Relaxed point defects in TaBO4 (I41/amd)

Each is one defect in a periodic cell, named by the atoms that it adds and removes. Nearby atoms may have rearranged, and its site needn't be the most stable one. Unless it was free, the lattice is the bulk crystal's, which may come from another functional.

Ta in place of one O atom (B16O63Ta17, charge +5), loosely relaxed in r2SCAN:
96
Lattice="6.223 -6.223 5.4816 6.223 6.223 5.4816 -6.223 -6.223 5.4816" pbc="T T T"
O -1.113 -1.481 2.438
O 1.136 -1.504 2.465
B 0.034 -1.53 3.432
Ta 3.165 1.556 3.432
O 3.148 -2.675 3.821
O 3.122 -0.435 3.838
O -0.025 -2.657 4.335
O 0.017 -0.412 4.365
Ta -0.034 -4.679 4.781
B 3.116 -1.557 4.788
O -1.997 -4.682 5.217
O -4.219 -4.622 5.195
O 1.947 -4.563 5.151
O 2.006 1.549 5.228
O 4.234 1.537 5.214
O 4.204 -4.651 5.303
O 1.997 -1.556 5.741
O 4.234 -1.58 5.752
Ta -0.002 -1.571 6.107
B -3.107 -4.651 6.176
B 2.897 -4.51 6.152
Ta 6.225 -1.504 6.163
B 3.116 1.527 6.169
Ta 6.399 4.401 6.184
O 0.024 -5.78 6.556
O 6.281 -3.6 6.567
O -0.014 -3.55 6.564
O 6.227 0.384 6.583
O 6.159 2.544 6.594
Ta 4.924 -5.933 6.663
O -3.154 -5.767 7.126
O 2.963 -5.765 7.063
O -3.096 -3.545 7.13
O 3.119 0.423 7.121
O 3.145 2.641 7.134
O 3.007 -3.532 7.152
Ta -3.061 -7.762 7.542
B -0.018 -4.677 7.501
Ta 3.13 -1.533 7.524
Ta 3.001 -7.893 7.58
B 6.207 1.464 7.557
B 6.347 -4.125 7.804
O 1.085 -7.769 7.946
O -1.111 -7.724 7.932
O 5.118 -1.593 7.934
O 7.332 -1.612 7.944
O -1.108 -1.584 7.957
O 1.11 -1.596 7.957
O 5.144 -4.747 8.312
O -1.112 -4.67 8.478
O 1.089 -4.669 8.5
O 7.366 -4.56 8.53
O 5.103 1.478 8.5
O 7.325 1.525 8.473
B -0.002 -1.944 8.673
B -0.025 -7.706 8.878
B 6.22 -1.567 8.91
Ta 3.154 1.516 8.919
Ta 9.294 1.562 8.854
Ta 2.997 -4.633 8.964
O 3.105 -8.911 9.332
O 3.105 -6.665 9.285
O 3.166 -2.68 9.316
O 9.372 -2.663 9.333
O 3.107 -0.456 9.32
O 9.304 -0.424 9.327
O -0.023 -8.802 9.835
O -0.003 -6.628 9.848
O 0.007 -2.684 9.824
O 6.17 -2.724 9.839
O 6.248 -0.466 9.857
Ta 0.11 -10.697 10.113
B 3.116 -7.771 10.279
Ta -0.037 -4.725 10.274
B 3.166 -1.568 10.27
B 9.281 -1.553 10.252
Ta 6.25 -4.686 10.376
O 4.222 -4.688 10.648
O 0.016 -0.123 10.64
O 1.975 -4.647 10.707
O 1.989 -7.776 11.224
O 4.223 -7.761 11.23
O 2.067 -1.623 11.231
O 8.207 -1.625 11.228
O 4.259 -1.535 11.228
O 10.449 -1.467 11.27
B 3.129 -4.672 11.643
Ta 6.212 -1.553 11.623
O 6.216 -5.81 12.068
O 6.204 -3.572 12.081
O 3.117 -5.783 12.594
O 3.143 -3.561 12.599
Ta 3.095 -7.784 13.01
B 6.212 -4.705 13.006
O 7.365 -4.705 13.926
O 5.127 -4.717 13.995

Ta in place of one O atom (B16O63Ta17, charge +7), loosely relaxed in r2SCAN:
96
Lattice="6.223 -6.223 5.4816 6.223 6.223 5.4816 -6.223 -6.223 5.4816" pbc="T T T"
O 0.057 0.029 0.067
O -1.039 -1.25 2.367
O 1.148 -1.613 2.461
Ta 3.159 1.558 3.427
B 0.081 -1.502 3.451
O 3.18 -2.687 3.818
O 3.104 -0.444 3.83
O -0.085 -2.646 4.305
O 0.081 -0.4 4.363
Ta -0.045 -4.685 4.776
B 3.122 -1.568 4.784
O 1.933 -4.54 5.137
O -1.987 -4.707 5.219
O -4.195 -4.603 5.161
O 4.241 1.515 5.202
O 2.011 1.565 5.228
O 4.191 -4.668 5.28
O 2.002 -1.587 5.736
O 4.24 -1.579 5.752
B 2.844 -4.449 6.13
Ta -0.003 -1.577 6.096
B -3.096 -4.657 6.177
Ta 6.224 -1.507 6.176
B 3.123 1.514 6.154
Ta 6.442 4.326 6.191
O 6.222 -3.693 6.546
O 0.043 -5.785 6.553
O -0.021 -3.552 6.551
O 6.247 0.381 6.569
O 6.124 2.552 6.622
Ta 4.81 -5.815 6.714
O -3.191 -5.777 7.116
O 2.921 -5.773 7.08
O -3.088 -3.554 7.126
O 3.117 0.419 7.111
O 3.203 2.636 7.118
O 3.009 -3.541 7.155
Ta -3.043 -7.759 7.546
B -0.025 -4.677 7.49
Ta 3.13 -1.526 7.514
Ta 2.952 -7.946 7.579
B 6.222 1.425 7.564
B 6.349 -4.131 7.81
O 1.077 -7.8 7.947
O -1.109 -7.718 7.931
O 7.323 -1.657 7.936
O -1.107 -1.582 7.945
O 5.118 -1.6 7.931
O 1.113 -1.609 7.956
O 5.119 -4.717 8.356
O -1.118 -4.684 8.468
O 1.076 -4.646 8.505
O 7.359 -4.544 8.539
O 5.116 1.437 8.49
O 7.329 1.53 8.466
B -0.006 -1.944 8.654
Ta 9.289 1.556 8.838
B -0.038 -7.703 8.874
B 6.218 -1.577 8.912
Ta 3.195 1.499 8.908
Ta 2.965 -4.621 9.011
O 3.161 -8.916 9.315
O 3.088 -6.673 9.273
O 3.18 -2.678 9.311
O 9.4 -2.661 9.338
O 3.095 -0.457 9.316
O 9.279 -0.424 9.319
O -0.041 -8.813 9.845
O 0.008 -6.641 9.844
O -0.022 -2.642 9.84
O 6.157 -2.719 9.853
O 6.261 -0.469 9.851
Ta 0.183 -10.665 10.045
Ta -0.052 -4.756 10.246
B 9.282 -1.542 10.245
B 3.123 -7.768 10.276
B 3.178 -1.571 10.252
Ta 6.254 -4.674 10.388
O 4.21 -4.708 10.655
O 1.951 -4.618 10.726
O 1.984 -7.808 11.215
O 4.223 -7.739 11.225
O 2.041 -1.65 11.196
O 8.211 -1.644 11.229
O 4.245 -1.524 11.227
O 10.452 -1.383 11.293
Ta 6.203 -1.551 11.608
B 3.132 -4.676 11.651
O 6.23 -5.82 12.064
O 6.171 -3.575 12.092
O 3.101 -5.788 12.59
O 3.167 -3.561 12.598
Ta 3.094 -7.792 13.004
B 6.206 -4.723 12.984
O 7.396 -4.678 13.889
O 5.156 -4.79 14.012

Ta in place of one O atom (B16O63Ta17, charge -1), loosely relaxed in r2SCAN:
96
Lattice="6.223 -6.223 5.4816 6.223 6.223 5.4816 -6.223 -6.223 5.4816" pbc="T T T"
O -1.052 -1.552 2.488
O 1.181 -1.568 2.476
B 0.064 -1.556 3.418
Ta 3.132 1.56 3.442
O 3.142 -2.673 3.83
O 3.126 -0.443 3.849
O 0.018 -2.655 4.377
O 0.024 -0.414 4.363
Ta -0.053 -4.666 4.774
B 3.12 -1.557 4.796
O 1.919 -4.538 5.133
O -4.226 -4.719 5.218
O -2.014 -4.658 5.213
O 4.223 1.521 5.204
O 2.008 1.557 5.24
O 4.143 -4.586 5.322
O 1.999 -1.549 5.74
O 4.22 -1.578 5.768
Ta 6.348 4.566 6.116
B -3.118 -4.668 6.176
B 2.867 -4.532 6.156
Ta 0.004 -1.556 6.159
Ta 6.231 -1.553 6.155
B 3.13 1.533 6.178
O -0.007 -5.766 6.566
O -0.026 -3.548 6.579
O 6.396 -3.519 6.563
O 6.226 0.404 6.578
O 6.174 2.597 6.574
Ta 4.826 -5.917 6.865
O -3.11 -5.768 7.138
O 2.735 -5.724 7.053
O -3.113 -3.547 7.12
O 2.976 -3.511 7.143
O 3.122 0.415 7.119
O 3.166 2.62 7.131
Ta -3.079 -7.769 7.533
B -0.016 -4.66 7.537
Ta 3.116 -1.54 7.548
B 6.207 1.513 7.526
Ta 3.077 -7.833 7.55
B 6.373 -4.502 7.575
O 1.115 -1.565 7.93
O 5.128 -1.582 7.946
O -1.113 -1.538 7.946
O -1.121 -7.77 7.957
O 1.072 -7.799 7.954
O 7.353 -1.558 7.962
O 5.128 -4.449 8.428
O -1.128 -4.684 8.485
O 1.07 -4.644 8.521
O 5.102 1.507 8.497
O 7.325 1.55 8.462
O 7.388 -4.608 8.55
B -0.016 -7.798 8.916
Ta 3.083 -4.677 8.894
B 0.012 -1.573 8.896
B 6.238 -1.561 8.912
Ta 3.093 1.549 8.901
Ta 9.321 1.57 8.876
O 3.096 -8.925 9.342
O 3.104 -6.689 9.308
O 3.129 -2.657 9.321
O 9.363 -2.654 9.318
O 3.154 -0.442 9.315
O 9.292 -0.414 9.332
O -0.006 -2.716 9.815
O -0.025 -8.89 9.879
O -0.008 -6.673 9.863
O 6.228 -2.672 9.882
O 0.063 -0.486 9.861
O 6.246 -0.444 9.865
Ta 0.025 -10.941 10.306
B 3.113 -7.786 10.271
Ta -0.009 -4.688 10.278
Ta 6.242 -4.655 10.321
B 3.169 -1.556 10.271
B 9.311 -1.552 10.271
O 2.006 -4.684 10.69
O 4.234 -4.699 10.663
O 2.015 -7.765 11.237
O 4.234 -7.777 11.225
O 8.208 -1.63 11.223
O 2.083 -1.539 11.23
O 4.272 -1.548 11.229
O 10.443 -1.473 11.198
B 3.128 -4.681 11.63
Ta 6.236 -1.554 11.666
O 6.212 -5.789 12.064
O 6.192 -3.574 12.084
O 3.12 -5.782 12.601
O 3.148 -3.566 12.59
Ta 3.117 -7.777 13.015
B 6.217 -4.691 13.045
O 7.353 -4.719 13.949
O 5.106 -4.704 14.018

Ta in place of one O atom (B16O63Ta17, charge +2, atomic moments summing to 0.8 μB), loosely relaxed in r2SCAN:
96
Lattice="6.223 -6.223 5.4816 6.223 6.223 5.4816 -6.223 -6.223 5.4816" pbc="T T T"
O -1.071 -1.556 2.438
O 1.164 -1.551 2.46
B 0.071 -1.559 3.421
Ta 3.133 1.56 3.436
O 3.164 -2.687 3.845
O 3.127 -0.446 3.843
O 0.01 -2.658 4.363
O 0.012 -0.415 4.352
Ta -0.038 -4.669 4.777
B 3.125 -1.559 4.797
O 1.958 -4.562 5.144
O -4.222 -4.717 5.222
O -2.005 -4.662 5.214
O 4.215 1.54 5.212
O 1.995 1.555 5.224
O 4.232 -4.765 5.37
O 2.001 -1.549 5.738
O 4.229 -1.57 5.765
Ta 6.39 4.514 6.071
B -3.105 -4.67 6.183
B 2.866 -4.564 6.19
Ta 0.007 -1.557 6.155
Ta 6.237 -1.524 6.16
B 3.105 1.537 6.17
O 0.013 -5.774 6.567
O -0.02 -3.551 6.57
O 6.363 -3.512 6.556
O 6.21 0.419 6.582
O 6.181 2.609 6.57
Ta 4.855 -5.96 6.909
O -3.113 -5.776 7.138
O 2.783 -5.736 7.106
O -3.117 -3.548 7.125
O 3.009 -3.527 7.141
O 3.117 0.433 7.119
O 3.126 2.64 7.13
Ta -3.071 -7.767 7.548
B -0.03 -4.662 7.523
Ta 3.117 -1.526 7.528
B 6.209 1.52 7.538
Ta 3.016 -7.871 7.57
B 6.39 -4.461 7.558
O 1.121 -1.553 7.929
O 5.123 -1.589 7.94
O -1.108 -1.528 7.938
O -1.117 -7.772 7.952
O 1.077 -7.811 7.959
O 7.352 -1.557 7.955
O 5.087 -4.604 8.414
O -1.135 -4.689 8.48
O 1.065 -4.647 8.519
O 7.368 -4.61 8.528
O 5.1 1.534 8.495
O 7.328 1.549 8.472
B -0.025 -7.797 8.917
B 0.009 -1.557 8.876
B 6.233 -1.562 8.902
Ta 3.116 1.538 8.91
Ta 9.32 1.56 8.868
Ta 2.995 -4.621 8.966
O 3.091 -8.91 9.343
O 3.13 -6.663 9.289
O 3.131 -2.657 9.324
O 9.382 -2.655 9.33
O 3.156 -0.438 9.311
O 9.314 -0.419 9.333
O -0.003 -2.713 9.798
O -0.023 -8.893 9.877
O -0.003 -6.667 9.855
O 6.213 -2.686 9.865
O 0.054 -0.467 9.867
O 6.238 -0.448 9.862
Ta 0.067 -10.897 10.261
B 3.123 -7.769 10.283
Ta -0.046 -4.701 10.275
Ta 6.237 -4.659 10.328
B 3.178 -1.54 10.266
B 9.317 -1.544 10.269
O 1.977 -4.659 10.709
O 4.214 -4.671 10.667
O 4.235 -7.771 11.227
O 2.011 -7.744 11.23
O 8.214 -1.61 11.226
O 2.075 -1.532 11.215
O 4.266 -1.546 11.231
O 10.457 -1.484 11.261
B 3.12 -4.667 11.648
Ta 6.223 -1.551 11.644
O 6.208 -5.779 12.061
O 6.202 -3.561 12.076
O 3.119 -5.771 12.603
O 3.123 -3.552 12.599
Ta 3.12 -7.778 13.014
B 6.214 -4.677 13.035
O 5.107 -4.683 14.015
O 7.352 -4.692 13.957

Ta in place of one O atom (B16O63Ta17, charge +4, atomic moments summing to 0.7 μB), loosely relaxed in r2SCAN:
96
Lattice="6.223 -6.223 5.4816 6.223 6.223 5.4816 -6.223 -6.223 5.4816" pbc="T T T"
O -1.096 -1.487 2.427
O 1.155 -1.545 2.474
B 0.04 -1.532 3.425
Ta 3.141 1.559 3.433
O 3.153 -2.675 3.828
O 3.127 -0.437 3.842
O -0.027 -2.653 4.343
O 0.013 -0.411 4.359
Ta -0.033 -4.675 4.781
B 3.119 -1.555 4.793
O -4.216 -4.66 5.21
O -1.997 -4.671 5.219
O 1.946 -4.569 5.151
O 1.999 1.549 5.23
O 4.224 1.546 5.213
O 4.195 -4.614 5.328
O 1.997 -1.549 5.741
O 4.233 -1.576 5.757
Ta 0 -1.556 6.11
B -3.1 -4.655 6.182
B 2.889 -4.51 6.165
Ta 6.23 -1.512 6.166
B 3.109 1.531 6.171
Ta 6.42 4.416 6.169
Ta 4.912 -5.954 6.634
O 0.017 -5.775 6.56
O -0.01 -3.543 6.568
O 6.339 -3.522 6.562
O 6.22 0.393 6.587
O 6.163 2.556 6.588
O -3.135 -5.77 7.132
O 2.929 -5.747 7.091
O -3.108 -3.544 7.13
O 3.118 0.426 7.121
O 3.125 2.64 7.141
O 2.972 -3.517 7.155
Ta -3.057 -7.762 7.547
B -0.022 -4.672 7.51
Ta 3.137 -1.531 7.528
Ta 3.007 -7.886 7.579
B 6.361 -4.37 7.647
B 6.208 1.474 7.556
O 1.088 -7.769 7.948
O -1.11 -7.731 7.937
O 5.12 -1.587 7.938
O -1.107 -1.591 7.96
O 1.111 -1.573 7.962
O 7.344 -1.568 7.954
O 5.085 -4.724 8.295
O -1.122 -4.666 8.482
O 1.081 -4.667 8.508
O 7.357 -4.597 8.539
O 5.102 1.495 8.499
O 7.328 1.53 8.473
B 0.004 -1.933 8.681
B -0.022 -7.721 8.885
B 6.226 -1.568 8.908
Ta 3.143 1.518 8.92
Ta 9.31 1.566 8.864
Ta 3.006 -4.634 8.953
O 3.102 -8.911 9.338
O 3.114 -6.669 9.287
O 3.158 -2.674 9.319
O 9.355 -2.662 9.328
O 3.131 -0.452 9.319
O 9.332 -0.421 9.343
O -0.016 -8.808 9.836
O -0.005 -6.631 9.849
O 0.026 -2.696 9.819
O 6.188 -2.707 9.85
O 6.24 -0.458 9.86
Ta 0.112 -10.716 10.172
B 3.118 -7.767 10.282
Ta -0.041 -4.729 10.274
Ta 6.242 -4.667 10.345
B 3.178 -1.562 10.268
B 9.293 -1.561 10.262
O -0.065 -0.18 10.517
O 4.223 -4.68 10.647
O 1.98 -4.657 10.707
O 1.997 -7.757 11.227
O 4.225 -7.763 11.234
O 2.074 -1.587 11.224
O 8.207 -1.611 11.23
O 4.264 -1.541 11.23
O 10.442 -1.534 11.279
B 3.129 -4.67 11.643
Ta 6.217 -1.55 11.626
O 6.207 -5.799 12.063
O 6.211 -3.567 12.078
O 3.13 -5.777 12.602
O 3.138 -3.556 12.597
Ta 3.092 -7.779 13.016
B 6.213 -4.696 13.019
O 7.363 -4.709 13.942
O 5.124 -4.691 14.009

Ta in place of one O atom (B16O63Ta17, charge +6, atomic moments summing to 0.8 μB), loosely relaxed in r2SCAN:
96
Lattice="6.223 -6.223 5.4816 6.223 6.223 5.4816 -6.223 -6.223 5.4816" pbc="T T T"
O -1.111 -1.391 2.432
O 1.126 -1.535 2.463
B 0.035 -1.515 3.446
Ta 3.165 1.557 3.431
O 3.157 -2.679 3.82
O 3.112 -0.439 3.836
O -0.052 -2.653 4.326
O 0.04 -0.407 4.37
Ta -0.029 -4.678 4.783
B 3.116 -1.562 4.787
O 1.944 -4.557 5.148
O -1.984 -4.696 5.218
O -4.197 -4.614 5.171
O 4.242 1.526 5.21
O 2.012 1.556 5.232
O 4.2 -4.666 5.294
O 1.997 -1.569 5.741
O 4.235 -1.581 5.753
B 2.883 -4.493 6.144
Ta -0.004 -1.574 6.106
B -3.094 -4.654 6.176
Ta 6.221 -1.511 6.172
B 3.125 1.518 6.162
Ta 6.407 4.382 6.197
O 6.256 -3.679 6.546
O 0.036 -5.782 6.555
O -0.014 -3.551 6.56
O 6.238 0.382 6.578
O 6.155 2.554 6.603
Ta 4.896 -5.889 6.681
O -3.17 -5.772 7.121
O 2.965 -5.77 7.07
O -3.088 -3.549 7.128
O 3.124 0.419 7.118
O 3.179 2.639 7.126
O 3.011 -3.538 7.154
Ta -3.055 -7.761 7.547
B -0.018 -4.676 7.498
Ta 3.125 -1.538 7.519
Ta 2.969 -7.921 7.585
B 6.222 1.45 7.558
B 6.353 -4.133 7.809
O 1.075 -7.782 7.95
O -1.116 -7.715 7.931
O 5.116 -1.602 7.931
O 7.325 -1.642 7.939
O -1.11 -1.581 7.953
O 1.109 -1.6 7.96
O 5.14 -4.739 8.333
O -1.113 -4.674 8.474
O 1.086 -4.658 8.502
O 7.369 -4.549 8.54
O 5.117 1.465 8.494
O 7.332 1.528 8.471
B -0.006 -1.941 8.669
B -0.039 -7.696 8.878
B 6.216 -1.575 8.91
Ta 3.187 1.505 8.913
Ta 9.297 1.559 8.851
Ta 2.989 -4.633 8.981
O 3.124 -8.917 9.328
O 3.083 -6.671 9.285
O 3.166 -2.68 9.316
O 9.386 -2.662 9.338
O 3.099 -0.458 9.318
O 9.29 -0.426 9.324
O -0.043 -8.8 9.84
O 0.001 -6.629 9.849
O -0.01 -2.659 9.839
O 6.161 -2.72 9.847
O 6.252 -0.467 9.852
Ta 0.165 -10.669 10.054
B 9.276 -1.547 10.249
B 3.113 -7.772 10.281
Ta -0.04 -4.734 10.259
B 3.164 -1.571 10.264
Ta 6.253 -4.681 10.379
O 4.217 -4.697 10.651
O 1.966 -4.635 10.716
O 0.017 -0.045 10.756
O 1.982 -7.797 11.223
O 4.22 -7.752 11.229
O 2.048 -1.634 11.222
O 8.206 -1.633 11.232
O 4.247 -1.53 11.228
O 10.448 -1.425 11.289
B 3.13 -4.673 11.647
Ta 6.203 -1.549 11.615
O 6.225 -5.813 12.064
O 6.188 -3.569 12.079
O 3.109 -5.785 12.595
O 3.152 -3.561 12.6
Ta 3.095 -7.789 13.008
B 6.208 -4.708 12.984
O 7.388 -4.678 13.891
O 5.145 -4.742 13.993

Ta in place of one B atom (B15O64Ta17, charge +2), loosely relaxed in r2SCAN:
96
Lattice="6.223 -6.223 5.4816 6.223 6.223 5.4816 -6.223 -6.223 5.4816" pbc="T T T"
O -1.103 -1.515 2.452
O 1.104 -1.514 2.452
B 0 -1.547 3.412
Ta 3.246 1.554 3.503
O 3.121 -2.662 3.84
O 3.134 -0.435 3.849
O 0.001 -2.659 4.37
O -0.001 -0.41 4.389
Ta 0.002 -4.669 4.796
B 3.119 -1.551 4.796
O -4.259 -4.672 5.203
O -2.008 -4.668 5.223
O 2.012 -4.67 5.222
O 4.265 -4.668 5.207
O 2.042 1.554 5.318
O 4.278 1.555 5.256
O 4.235 -1.537 5.743
O 2.007 -1.549 5.752
Ta 0.001 -1.591 6.146
Ta 6.223 -1.423 6.086
Ta 6.224 4.536 6.09
B -3.121 -4.67 6.181
B 3.123 -4.67 6.181
B 3.142 1.554 6.231
O 6.224 -5.959 6.325
O 6.234 -3.366 6.31
O 0.001 -5.777 6.554
O 0.002 -3.562 6.554
O 6.222 0.458 6.611
O 6.224 2.652 6.611
O -3.151 -5.774 7.14
O 3.156 -5.773 7.141
O -3.159 -3.566 7.14
O 3.158 -3.566 7.14
O 3.166 0.439 7.163
O 3.165 2.67 7.163
Ta -3.116 -7.775 7.537
Ta 3.117 -7.775 7.535
B 0 -4.669 7.501
Ta 6.22 -4.656 7.531
Ta 3.116 -1.562 7.536
B 6.224 1.555 7.572
O -1.115 -7.726 7.907
O 1.116 -7.725 7.908
O -1.115 -1.611 7.911
O 1.116 -1.61 7.912
O 5.12 -1.607 7.933
O 7.328 -1.601 7.934
O -1.096 -4.667 8.463
O 1.096 -4.668 8.463
O 5.117 1.555 8.519
O 7.331 1.554 8.519
B 0 -7.748 8.838
O 4.928 -4.675 8.756
O 7.516 -4.685 8.751
B 0 -1.587 8.844
B 6.224 -1.571 8.892
Ta 3.145 1.554 8.929
Ta 9.304 1.554 8.931
Ta 2.977 -4.669 8.986
O 3.103 -8.885 9.322
O 3.093 -6.658 9.331
O 3.091 -2.681 9.331
O 9.354 -2.681 9.331
O 3.107 -0.453 9.321
O 9.344 -0.452 9.322
O -0.001 -8.848 9.749
O -0.001 -6.612 9.814
O 0.001 -2.722 9.818
O 0 -0.484 9.756
O 6.222 -0.458 9.85
O 6.225 -2.713 9.865
Ta 0.002 -10.889 10.087
B 3.106 -7.774 10.278
Ta -0.001 -4.669 10.278
B 3.106 -1.564 10.277
B 9.342 -1.563 10.277
Ta 6.224 -4.673 10.473
O 1.945 -4.669 10.738
O 4.182 -4.67 10.803
O 1.99 -7.757 11.224
O 4.217 -7.773 11.235
O 1.99 -1.576 11.224
O 4.217 -1.568 11.232
O 8.231 -1.566 11.232
O 10.458 -1.577 11.224
Ta 6.224 -1.526 11.623
B 3.08 -4.669 11.714
O 6.223 -5.801 12.111
O 6.224 -3.539 12.11
O 3.058 -5.784 12.646
O 3.057 -3.554 12.646
Ta 3.108 -7.785 13.02
B 6.224 -4.669 13.019
O 5.093 -4.669 13.929
O 7.355 -4.669 13.928

Ta in place of one B atom (B15O64Ta17, charge +1, atomic moments summing to 0.8 μB), loosely relaxed in r2SCAN:
96
Lattice="6.223 -6.223 5.4816 6.223 6.223 5.4816 -6.223 -6.223 5.4816" pbc="T T T"
O -1.114 -1.508 2.495
O 1.107 -1.533 2.454
B 0.022 -1.556 3.433
Ta 3.031 1.561 3.425
O 3.144 -2.66 3.839
O 3.094 -0.441 3.854
O 0.01 -2.693 4.376
O 0.128 -0.495 4.449
Ta 0.013 -4.68 4.796
B 3.139 -1.564 4.797
O -4.172 -4.802 5.141
O -1.975 -4.677 5.216
O 4.263 -4.675 5.202
O 2.025 -4.635 5.247
O 4.204 1.56 5.2
O 1.998 1.527 5.263
O 2.045 -1.642 5.788
O 4.261 -1.55 5.756
Ta 6.299 -1.416 6.026
B -3.112 -4.69 6.158
B 3.142 -4.748 6.167
O 6.738 -3.351 6.247
Ta 0.016 -1.603 6.167
B 3.12 1.543 6.178
Ta 6.218 4.743 6.163
O 6.152 -5.719 6.479
O -0.004 -5.786 6.564
O -0.016 -3.569 6.566
O 6.17 0.477 6.598
O 6.198 2.707 6.592
O -3.136 -5.775 7.136
O 3.048 -5.818 7.136
O -3.163 -3.553 7.095
O 3.172 0.412 7.13
O 3.13 2.649 7.131
O 3.43 -3.649 7.183
Ta -3.122 -7.769 7.537
Ta 3.108 -7.802 7.528
B -0.051 -4.67 7.529
Ta 5.594 -4.051 7.525
Ta 3.111 -1.559 7.535
B 6.226 1.604 7.544
O 1.105 -7.772 7.902
O -1.127 -7.718 7.904
O 5.203 -1.883 7.891
O -1.094 -1.577 7.941
O 1.144 -1.617 7.943
O 7.373 -1.49 7.94
O -1.154 -4.641 8.481
O 1.076 -4.619 8.476
O 5.124 1.575 8.507
O 7.34 1.557 8.509
O 7.269 -4.596 8.593
B -0.016 -7.736 8.833
O 4.906 -5.171 8.831
B 0.012 -1.567 8.895
B 6.302 -1.591 8.907
Ta 3.16 1.541 8.906
Ta 9.337 1.564 8.929
Ta 2.965 -4.742 9.052
O 3.108 -8.92 9.333
O 3.022 -6.714 9.325
O 3.105 -2.705 9.319
O 9.337 -2.668 9.312
O 3.203 -0.49 9.284
O 9.36 -0.439 9.337
O -0.036 -8.826 9.759
O 0.016 -6.59 9.793
O 6.185 -0.47 9.826
O 0.028 -0.444 9.808
O -0.005 -2.651 9.873
O 6.235 -2.705 9.875
Ta 0.067 -10.9 10.172
B 3.128 -7.795 10.277
Ta -0.075 -4.594 10.276
B 3.121 -1.583 10.276
B 9.339 -1.56 10.278
Ta 6.228 -4.733 10.382
O 1.919 -4.688 10.764
O 4.155 -4.629 10.799
O 4.252 -7.778 11.223
O 2.047 -7.683 11.228
O 4.216 -1.589 11.236
O 8.217 -1.578 11.219
O 10.447 -1.561 11.243
O 1.997 -1.536 11.218
Ta 6.215 -1.558 11.629
B 3.066 -4.652 11.723
O 6.237 -5.817 12.103
O 6.217 -3.565 12.075
O 3.104 -5.772 12.655
O 3.045 -3.542 12.653
Ta 3.136 -7.776 13.027
B 6.229 -4.673 13.017
O 7.373 -4.682 13.932
O 5.121 -4.661 13.961

B in place of one O atom (B17O63Ta16, charge +1), loosely relaxed in r2SCAN:
96
Lattice="6.223 -6.223 5.4816 6.223 6.223 5.4816 -6.223 -6.223 5.4816" pbc="T T T"
B 0.001 -0.088 1.757
O -1.043 -1.179 2.395
O 1.045 -1.178 2.396
Ta 3.109 1.573 3.44
B 0 -1.431 3.465
O 3.05 -2.648 3.806
O 3.127 -0.433 3.835
O 0 -2.606 4.281
O 0 -0.375 4.432
Ta 0.001 -4.654 4.772
B 3.104 -1.548 4.786
O -4.24 -4.706 5.218
O -2.004 -4.654 5.199
O 2.005 -4.654 5.199
O 4.241 -4.705 5.218
O 2.02 1.577 5.243
O 4.246 1.556 5.202
O 4.227 -1.59 5.741
O 1.998 -1.538 5.741
Ta 6.223 4.433 5.984
B -3.114 -4.662 6.168
B 3.115 -4.662 6.168
Ta 6.223 -1.635 6.173
Ta 0.001 -1.532 6.153
B 3.137 1.563 6.173
O 0.001 -3.536 6.546
O 0.001 -5.766 6.551
O 6.224 -3.698 6.565
O 6.224 0.369 6.568
O 6.223 2.585 6.603
O -3.129 -5.77 7.127
O 3.129 -5.77 7.127
O -3.102 -3.551 7.119
O 3.103 -3.551 7.119
O 3.135 0.447 7.125
O 3.157 2.681 7.133
Ta -3.079 -7.758 7.524
Ta 3.08 -7.758 7.523
B 0.001 -4.661 7.516
Ta 3.117 -1.558 7.523
B 6.223 1.462 7.539
B 6.224 -4.685 7.662
O -1.114 -7.782 7.947
O 1.115 -7.782 7.948
O 5.114 -1.597 7.946
O 7.333 -1.597 7.946
O -1.115 -1.533 7.911
O 1.116 -1.533 7.911
O -1.112 -4.704 8.47
O 1.113 -4.704 8.47
O 5.113 1.513 8.494
O 7.334 1.513 8.495
O 5.09 -4.516 8.59
O 7.357 -4.516 8.59
B 0 -1.56 8.834
B 0 -7.82 8.91
Ta 3.115 -4.65 8.921
B 6.223 -1.553 8.908
Ta 3.118 1.547 8.904
Ta 9.329 1.547 8.905
O 3.174 -8.871 9.288
O 3.097 -6.656 9.317
O 3.091 -2.659 9.311
O 9.356 -2.659 9.311
O 3.118 -0.444 9.311
O 9.33 -0.444 9.311
O 0 -2.735 9.723
O 0 -0.461 9.825
O 0 -8.94 9.862
O 0 -6.719 9.867
O 6.223 -2.625 9.909
O 6.223 -0.424 9.854
Ta 0 -4.756 10.241
Ta 0.001 -10.953 10.26
B 3.12 -7.771 10.268
Ta 6.224 -4.601 10.34
B 3.114 -1.557 10.266
B 9.334 -1.557 10.266
O 1.978 -4.667 10.683
O 4.205 -4.646 10.725
O 1.997 -7.813 11.223
O 4.226 -7.761 11.223
O 2.004 -1.583 11.22
O 10.443 -1.583 11.22
O 4.227 -1.542 11.234
O 8.22 -1.542 11.234
Ta 6.224 -1.522 11.643
B 3.087 -4.66 11.655
O 6.224 -5.757 12.08
O 6.224 -3.524 12.092
O 3.088 -5.776 12.607
O 3.066 -3.542 12.615
Ta 3.106 -7.781 13.004
B 6.224 -4.654 13.032
O 5.105 -4.659 13.979
O 7.342 -4.659 13.979
